Relaxed structures: amorphous Si59La21Ti15Zr5 oxide

A learned potential made each cell by melting and quenching, and DFT then relaxed it at 0 K.

A cell of the glass, with its volume free (La8O68Si21Ti5Zr2), relaxed in r2SCAN+rVV10:
104
Lattice="11.2354 0 0 0 11.2354 0 0 0 11.2354" pbc="T T T"
Si 10.294 5.087 0.086
O 7.234 4.134 0.245
Si 2.131 4.788 0.237
O 6.22 7.82 0.338
O 4.772 10.102 0.35
Ti 0.212 10.724 0.254
O 3.108 1.151 0.476
Si 5.697 3.626 0.496
O 0.528 7.658 0.834
Ti 6.7 9.803 0.842
O 2.147 3.377 0.965
O 0.544 1.121 1.135
O 5.526 2.148 1.075
La 3.347 8.531 1.169
O 2.806 5.832 1.375
Si 2.017 1.814 1.451
O 5.171 4.799 1.484
O 9.818 5.237 1.578
La 8.001 6.614 1.769
O 10.754 9.882 1.908
O 6.977 0.158 2.051
O 7.809 8.914 2.08
Si 0.197 8.442 2.248
Si 6.136 1.497 2.405
Si 3.946 5.232 2.455
O 1.692 8.573 2.874
O 2.078 1.684 3.048
O 6.964 2.761 3.006
O 4.248 9.685 3.129
O 10.544 7.447 3.15
O 4.473 6.589 3.281
O 4.977 1.076 3.472
O 3.504 4.15 3.485
O 7.113 6.213 3.715
La 8.654 10.338 3.732
O 0.591 4.272 3.836
Ti 0.359 5.975 4.025
O 8.969 1.561 4.06
La 0.111 1.951 4.076
Si 4.767 10.857 4.125
Si 8.005 2.848 4.238
O 8.929 4.227 4.188
Si 5.733 6.437 4.431
O 6.237 10.419 4.762
O 10.656 10.822 4.829
La 2.987 8.473 4.867
O 1.831 6.411 4.995
O 5.641 7.926 5.095
O 3.772 10.773 5.428
O 5.361 5.307 5.525
O 10.461 6.044 5.479
O 7.214 3.045 5.619
Si 9.38 4.842 5.624
La 3.175 4.151 5.709
Si 6.536 9.14 5.779
O 8.118 9.091 5.799
O 1.369 0.716 5.978
Si 0.337 10.649 6.119
O 1.079 9.228 6.228
O 10.19 3.551 6.28
O 8.251 5.47 6.645
O 3.67 2.054 6.674
Ti 2.994 0.532 6.93
Zr 6.503 4.193 7.083
O 1.34 4.427 7.147
O 3.431 7.877 7.163
O 5.828 9.234 7.224
La 0.906 6.972 7.38
Si 11.148 3.842 7.599
O 10.867 11.063 7.572
O 6.165 2.516 7.924
O 4.526 4.671 7.883
O 9.8 7.64 7.896
Si 4.394 8.9 7.945
O 7.548 0.246 8.022
O 3.662 10.329 8.215
O 10.435 5.128 8.31
O 11.168 2.441 8.372
Ti 8.901 6.258 8.432
O 1.95 0.772 8.704
Si 0.325 0.9 8.681
La 8.778 9.787 8.662
Si 6.701 1.312 8.846
O 7.695 4.545 8.9
O 7.425 7.382 9.142
O 4.854 8.378 9.42
Si 4.388 4.785 9.473
O 1.027 7.488 9.523
O 5.383 0.748 9.601
O 7.716 2.041 9.943
O 10.8 0.431 10.012
O 5.354 5.962 10.01
Si 6.034 7.414 10.01
O 2.892 5.018 10.059
Si 8.068 3.583 10.169
Zr 3.715 0.019 10.261
O 4.922 3.509 10.32
O 9.856 6.544 10.516
O 10.395 9.192 10.484
O 9.616 3.836 10.554
Si 11.1 7.752 10.57
O 7.595 10.114 10.674
O 0.628 5.087 11.08
O 1.867 10.084 11.191

A cell of the glass, with its volume free (La6O63Si20Ti5Zr2), relaxed in r2SCAN+rVV10:
96
Lattice="11.0263 0 0 0 11.0263 0 0 0 11.0263" pbc="T T T"
O 6.846 3.96 0.14
O 3.261 10.101 0.058
O 1.805 2.954 0.254
O 10.38 0.193 0.549
La 4.74 8.23 0.527
Ti 8.616 9.968 0.467
La 10.818 6.224 0.625
Si 4.024 0.348 0.656
O 7.075 9.102 0.761
O 10.427 3.508 0.876
Si 7.18 5.387 0.898
O 9.689 8.603 1.378
La 1.266 9.935 1.393
O 5.256 10.864 1.537
O 2.902 1.057 1.628
Si 1.806 2.323 1.74
O 8.158 0.076 1.848
Zr 9.503 1.822 1.764
La 4.59 3.712 1.814
O 8.521 5.23 1.84
O 5.862 5.755 1.751
O 2.798 8.135 1.97
O 1.372 5.952 2.205
O 0.537 1.569 2.391
Ti 6.591 9.953 2.495
O 5.587 8.424 2.791
O 2.545 3.226 2.854
Si 2.418 6.911 2.946
Si 9.526 8.439 3.006
O 5.676 2.469 3.147
O 8.381 2.327 3.297
O 9.744 6.859 3.324
Si 8.826 5.521 3.482
O 3.737 6.077 3.523
O 10.906 9.145 3.505
O 8.15 9.038 3.552
O 2.122 10.184 4
O 7.404 5.818 4.095
Zr 5.73 6.852 4.091
O 6.323 10.87 4.105
Ti 6.908 1.646 4.245
O 9.707 4.478 4.329
O 1.783 7.522 4.381
Si 1.152 9.045 4.571
La 1.981 1.46 4.65
O 10.959 0.761 4.989
O 8.325 0.447 5.332
O 6.296 8.24 5.359
O 0.896 3.608 5.463
Ti 7.409 9.662 5.499
Si 10.359 3.856 5.708
La 2.777 5.113 5.727
O 3.571 2.771 5.831
O 5.24 5.679 5.773
O 6.194 2.199 5.85
Si 9.717 0.962 5.953
O 0.593 9.197 6.067
O 8.973 8.898 6.196
O 9.561 2.547 6.275
Si 4.882 2.515 6.734
O 7.552 4.758 6.81
O 10.145 4.889 6.968
Si 10.277 9.405 6.975
Si 5.999 5.151 7.099
O 6.64 10.215 7.075
O 10.074 0.023 7.321
O 3.119 6.386 7.421
O 5.12 3.885 7.593
Si 8.796 4.94 7.846
O 4.547 1.384 7.875
O 4.66 8.583 7.922
Si 5.961 9.442 8.294
O 6.105 6.105 8.419
O 10.587 8.622 8.352
O 8.718 6.424 8.53
Si 3.482 7.549 8.461
O 2.201 8.552 8.503
O 8.563 3.904 9.097
O 6.993 8.444 9.088
O 6.626 2.111 9.241
Si 7.306 6.882 9.172
Si 5.339 1.146 9.262
Si 0.872 8.895 9.291
O 5.619 10.582 9.434
O 10.949 2.225 9.541
O 0.82 10.521 9.565
Ti 10.331 0.49 9.713
O 8.806 10.49 9.753
O 3.874 7.027 9.933
O 0.457 4.891 9.974
Si 7.683 2.976 10.096
O 4.499 1.528 10.639
Si 0.357 3.414 10.556
O 0.746 8.192 10.734
O 7.438 6.493 10.766
O 8.543 1.97 10.969

A cell of the glass, with its volume free (La8O64Si20Ti5Zr), relaxed in r2SCAN+rVV10:
98
Lattice="10.9716 0 0 0 10.9716 0 0 0 10.9716" pbc="T T T"
O 2.128 4.43 0.084
La 7.05 9.699 0.117
La 6.848 4.828 0.223
O 1.138 1.736 0.561
O 10.194 10.801 0.766
Si 10.553 1.403 0.909
O 4.591 5.798 0.869
Ti 3.515 4.173 0.999
O 2.872 10.812 0.974
O 9.103 8.22 1.069
Si 2.383 1.266 1.51
O 3.617 2.278 1.549
O 7.742 3.279 1.511
O 10.235 5.775 1.515
O 5.663 8.095 1.679
O 0.687 8.878 1.915
O 7.755 6.188 2.146
Si 9.213 6.872 2.059
O 3.214 8.565 2.106
O 7.884 10.446 2.254
O 10.361 1.891 2.439
Zr 9.781 9.604 2.548
O 1.671 6.474 2.566
O 5.33 10.465 2.588
Si 4.687 8.954 2.667
Si 1.804 8.084 2.797
O 2.739 4.149 2.86
Si 7.154 3.127 2.971
O 1.832 1.116 3.063
O 6.535 1.635 3.242
Si 6.733 0.037 3.276
O 5.844 4.051 3.262
O 9.702 7.723 3.43
Si 0.295 1.301 3.681
Si 2.233 5.432 3.689
La 6.12 6.471 3.748
O 10.588 10.785 3.959
La 4.093 2.336 4.115
O 8.298 3.383 4.123
O 4.764 8.439 4.187
O 3.591 6.063 4.331
O 1.815 8.227 4.424
O 7.366 10.635 4.7
O 1.123 5.132 4.865
O 0.223 2.147 4.999
O 7.404 7.988 5.026
O 4.702 0.347 5.072
Si 8.372 4.002 5.588
Ti 3.628 7.476 5.627
O 7.407 5.319 5.673
La 10.763 8.18 5.811
Si 7.436 9.388 5.789
O 3.131 2.819 6.036
O 9.849 4.366 6.036
Si 0.414 4.847 6.31
O 5.3 6.713 6.275
O 3.486 9.215 6.435
O 8.923 9.616 6.437
O 0.786 10.147 6.385
Si 4.671 10.42 6.388
La 10.103 0.796 6.563
O 7.737 2.926 6.669
O 6.131 9.747 6.757
Si 6.606 6.073 6.917
O 2.731 6.605 6.87
O 0.243 6.231 7.158
Si 2.259 2.633 7.356
O 1.084 3.806 7.36
O 3.883 0.242 7.586
O 1.44 1.229 7.586
Ti 2.168 10.4 7.603
O 7.597 7.068 7.704
Si 6.887 3.287 8.022
O 6.354 4.825 7.973
O 1.203 8.565 8.169
O 5.657 2.309 8.282
Ti 1.806 6.938 8.456
O 9.372 0.979 8.677
O 3.112 2.888 8.718
O 7.898 3.162 9.305
Si 7.907 7.208 9.298
Si 4.473 2.394 9.422
O 8.644 8.626 9.516
O 2.214 10.281 9.544
O 3.367 7.102 9.631
Si 8.558 1.708 9.827
O 8.62 5.903 9.923
O 0.633 6.721 9.886
O 4.35 0.942 10.116
O 6.392 7.259 10.083
La 10.947 8.895 10.33
O 7.453 0.831 10.543
Si 3.517 10.581 10.465
O 4.86 3.51 10.552
O 4.59 9.361 10.573
La 10.796 4.74 10.672
Ti 4.626 7.399 10.836
O 9.717 2.336 10.857

A cell of the glass, with its volume free (La6O65Si20Ti6Zr2), relaxed in r2SCAN+rVV10:
99
Lattice="10.9227 0 0 0 10.9227 0 0 0 10.9227" pbc="T T T"
La 10.586 9.847 0.114
O 9.38 4.168 0.214
O 8.392 1.694 0.294
O 0.624 5.972 0.346
O 2.568 7.834 0.272
O 1.204 0.739 0.409
O 5.726 2.446 0.529
O 8.817 7.437 0.461
Si 6.883 1.259 0.683
Si 7.731 8.558 0.831
Si 3.967 2.777 0.908
O 4.676 9.402 0.963
O 8.502 9.932 1.03
O 2.201 3.286 1.143
O 3.622 1.272 1.539
Si 3.339 8.64 1.458
Si 2.144 0.56 1.71
O 7.439 3.614 2.034
O 2.417 9.877 2.006
O 4.249 3.896 2.139
O 0.1 8.364 2.131
Ti 0.458 6.59 2.244
O 6.82 8.266 2.151
O 6.889 0.841 2.27
O 9.742 5.85 2.253
O 2.089 5.679 2.401
Si 2.583 4.171 2.489
O 3.92 7.569 2.52
Ti 8.952 4.226 2.556
O 10.236 2.933 2.814
O 9.642 0.373 3.141
O 1.282 1.014 3.058
Si 8.015 0.551 3.429
Si 10.734 1.59 3.553
Si 6.841 8.642 3.704
La 5.987 3.177 3.767
O 2.353 3.569 3.937
Si 4.44 7.239 4.011
O 7.665 9.991 4.046
O 7.972 4.827 4.195
O 0.436 6.768 4.191
O 5.592 6.03 4.252
O 7.856 7.504 4.332
O 5.378 8.55 4.395
La 10.141 8.835 4.39
O 7.813 1.735 4.473
Si 7.185 6.06 4.848
O 3.078 6.966 4.804
O 10.778 1.748 5.146
Si 1.552 6.963 5.351
O 4.553 2.063 5.573
La 2.147 2.273 5.755
O 1.146 8.463 5.891
O 6.485 3.658 6.09
O 7.254 6.297 6.44
O 9.833 9.966 6.436
O 1.336 5.85 6.495
La 8.689 2.562 6.638
O 9.777 4.568 6.621
Si 5.124 3.053 6.71
O 3.875 4.194 6.822
O 9.773 7.357 6.965
O 4.041 6.892 7.074
Si 0.26 4.869 7.287
O 7.598 8.763 7.346
O 3.525 9.734 7.315
O 1.104 3.482 7.434
Si 8.224 7.239 7.352
O 7.883 0.577 7.503
Si 8.594 10.099 7.558
Si 3.89 5.455 7.843
Zr 0.214 8.791 7.795
Si 3.656 8.225 7.922
O 2.71 1.419 7.964
O 5.384 2.604 8.247
O 2.138 7.923 8.43
Si 2.774 10.805 8.385
O 5.346 5.289 8.605
O 1.214 10.378 8.622
O 0.12 5.394 8.845
O 8.051 6.55 8.864
O 9.494 9.715 8.88
O 2.797 5.494 9.048
O 4.786 8.143 9.105
O 10.055 2.416 9.244
O 7.565 3.38 9.402
La 1.44 2.782 9.644
Ti 5.735 3.643 9.686
Ti 6.286 6.693 9.65
O 0.058 7.801 9.678
O 3.674 10.601 9.716
Ti 1.684 6.765 9.943
Si 8.885 2.887 10.228
O 3.907 3.31 10.281
Zr 9.71 6.03 10.344
Ti 5.206 9.76 10.256
O 6.389 0.16 10.538
O 6.691 8.403 10.496
O 6.309 5.486 10.828

A cell of the glass, with its volume free (La8O66Si20Ti5Zr2), relaxed in r2SCAN+rVV10:
101
Lattice="11.0668 0 0 0 11.0668 0 0 0 11.0668" pbc="T T T"
O 2.271 6.384 0.153
Ti 3.29 2.681 0.448
O 0.082 0.324 0.578
Si 1.079 7.387 0.649
O 8.389 3.655 1.213
Si 9.721 10.827 1.165
O 11.041 6.346 1.268
O 8.727 1.034 1.377
La 5.897 11.049 1.433
O 6.078 6.205 1.537
O 1.709 8.256 1.831
O 2.629 3.48 1.9
O 8.504 6.97 1.945
La 4.063 7.43 1.907
O 4.011 1.396 2.052
La 2.255 10.514 2.104
Si 8.429 2.435 2.193
O 7.664 9.782 2.234
O 4.406 9.636 2.283
O 10.16 10.01 2.483
Si 7.135 6.468 2.706
Si 0.038 6.122 2.872
Ti 8.768 8.619 2.906
O 6.992 2.102 2.952
O 10.088 4.924 3.207
O 1.484 5.632 3.399
O 9.505 2.442 3.492
Zr 3.227 2.481 3.567
O 7.313 5.144 3.636
O 10.608 7.478 3.586
O 6.945 7.742 3.719
O 1.653 1.199 3.758
O 3.822 4.499 4.07
O 6.08 0.135 4.211
Si 10.034 3.781 4.307
O 3.405 7.161 4.25
O 1.178 9.669 4.346
Si 2.76 5.705 4.391
Si 6.396 1.746 4.452
O 3.528 10.915 4.589
O 5.01 2.467 4.797
O 9.036 8.954 4.76
O 0.388 3.596 5.014
Ti 10.991 8.497 5.136
La 9.194 0.256 5.224
Si 7.641 5.165 5.22
Si 4.97 10.435 5.158
Ti 1.726 0.028 5.314
O 5.284 8.871 5.394
O 8.962 4.182 5.476
O 7.516 1.817 5.601
Ti 7.117 8.31 5.691
O 7.975 6.598 5.818
O 2.692 2.725 5.982
O 6.464 4.361 5.976
O 2.636 5.37 5.991
O 0.501 1.304 6.129
O 0.723 7.428 6.168
Si 1.09 2.819 6.268
Zr 4.384 4.153 6.279
O 7.564 9.975 6.319
O 10.936 10.059 6.469
O 5.062 0.037 6.678
La 3.005 7.565 6.865
O 2.512 10.44 6.947
O 4.919 6.035 7.177
O 6.721 7.918 7.583
O 9.32 0.645 7.709
La 7.66 3.142 7.71
O 0.586 3.431 7.671
Si 3.868 10.772 7.738
Si 10.578 10.699 7.939
O 5.015 3.149 7.991
Si 6.016 6.58 8.275
O 4.227 9.334 8.441
O 2.632 6.266 8.648
La 7.409 10.155 8.567
O 9.906 9.368 8.652
O 3.9 0.892 8.811
O 6.94 5.36 8.801
O 6.605 1.345 8.9
O 0.641 0.16 8.997
O 9.351 4.005 9.046
Si 5.105 1.963 9.124
Si 10.935 3.751 9.104
O 5.296 7.274 9.602
O 0.571 5.046 9.758
Si 2.174 5.405 9.888
Si 4.71 8.779 9.943
O 8.827 7.485 10.041
O 0.104 2.48 10.096
Si 9.871 8.655 10.124
O 2.927 4.001 10.257
Si 0.775 1.058 10.357
O 5.933 9.773 10.387
O 0.31 8.301 10.606
O 5.002 2.305 10.714
La 8.178 5.493 10.857
O 2.264 1.202 10.979
O 3.537 8.791 10.99
O 9.182 9.892 11.002

A cell of the glass, with its volume free (La8O66Si21Ti5Zr), relaxed in r2SCAN+rVV10:
101
Lattice="11.2204 0 0 0 11.2204 0 0 0 11.2204" pbc="T T T"
O 6.11 4.365 0.027
O 5.687 1.516 0.093
Si 9.945 7.144 0.085
O 4.737 6.694 0.212
O 3.277 10.529 0.216
O 9.426 8.544 0.747
Si 8.557 9.899 0.905
O 2.199 5.991 0.98
O 7.166 6.686 1.021
Ti 6.662 2.783 1.092
O 10.142 5.93 1.1
O 9.583 11.184 1.143
O 0.306 1.728 1.189
La 0.591 4.397 1.349
O 1.213 8.902 1.606
Si 3.73 11.162 1.614
O 3.414 1.516 1.71
O 5.253 10.682 1.955
Si 10.347 1.073 2.072
O 7.145 1.318 2.207
O 5.3 3.293 2.281
O 7.696 9.881 2.312
O 7.715 4.223 2.528
O 3.659 8.142 2.494
O 9.557 2.369 2.677
Si 6.68 11.089 2.683
Si 4.046 2.524 2.845
Ti 7.337 6.103 2.806
Si 2.271 8.975 2.805
O 2.808 10.551 2.827
O 2.848 3.61 3.04
O 5.567 6.365 3.303
O 10.957 0.359 3.443
Si 8.576 3.309 3.591
Si 4.235 7.165 3.677
O 2.965 6.122 3.923
O 0.833 4.547 4.005
O 8.237 6.96 3.992
O 4.285 1.736 4.236
Si 2.444 4.62 4.207
O 9.53 4.416 4.302
O 1.753 8.77 4.292
O 6.54 11.039 4.315
O 7.671 2.612 4.693
O 9.122 10.366 4.913
Si 10.501 0.07 4.965
Si 10.841 4.816 5.106
O 4.342 7.972 5.078
La 2.791 11.198 5.184
O 11.012 6.377 5.441
Si 7.549 10.514 5.479
O 2.802 4.385 5.755
O 0.426 10.503 5.789
O 10.118 1.358 5.915
O 1.722 1.819 5.852
La 5.944 2.26 5.983
La 9.434 7.971 6.026
O 7.227 9.048 6.016
La 1.949 7.34 6.104
O 5.455 4.676 6.192
O 11.029 3.956 6.444
O 4.724 0.12 6.579
O 7.602 0.445 6.637
La 5.81 7.335 6.811
Si 3.993 4.779 6.859
Ti 0.62 2.419 7.046
O 3.691 6.318 7.266
O 0.306 8.221 7.396
Ti 9.294 0.715 7.528
O 8.077 6.716 7.517
O 2.655 10.276 7.632
O 9.628 10.179 7.799
Zr 0.488 10.082 7.949
Si 4.281 10.522 7.894
O 3.868 3.734 8.049
O 0.039 0.952 8.196
O 4.991 9.111 8.287
O 1.579 3.052 8.458
O 8.79 2.024 8.633
O 6.272 2.433 8.941
O 8.037 4.468 8.934
Si 8.022 6.082 9
O 4.73 0.21 9.215
Si 2.788 3.733 9.421
Si 7.782 2.966 9.486
O 6.549 6.521 9.653
Si 5.106 1.696 9.84
O 3.19 5.288 9.804
O 3.655 2.392 10.003
O 9.118 6.702 9.974
O 0.861 10.154 9.967
O 2.892 7.895 10.396
La 1.437 1.262 10.484
O 0.172 7.536 10.619
La 5.339 9.229 10.708
O 1.677 3.546 10.77
O 8.089 2.751 11.044
Si 3.168 6.364 11.004
Ti 1.391 8.744 11.016
O 7.44 9.983 10.957
Si 6.165 5.942 11.188
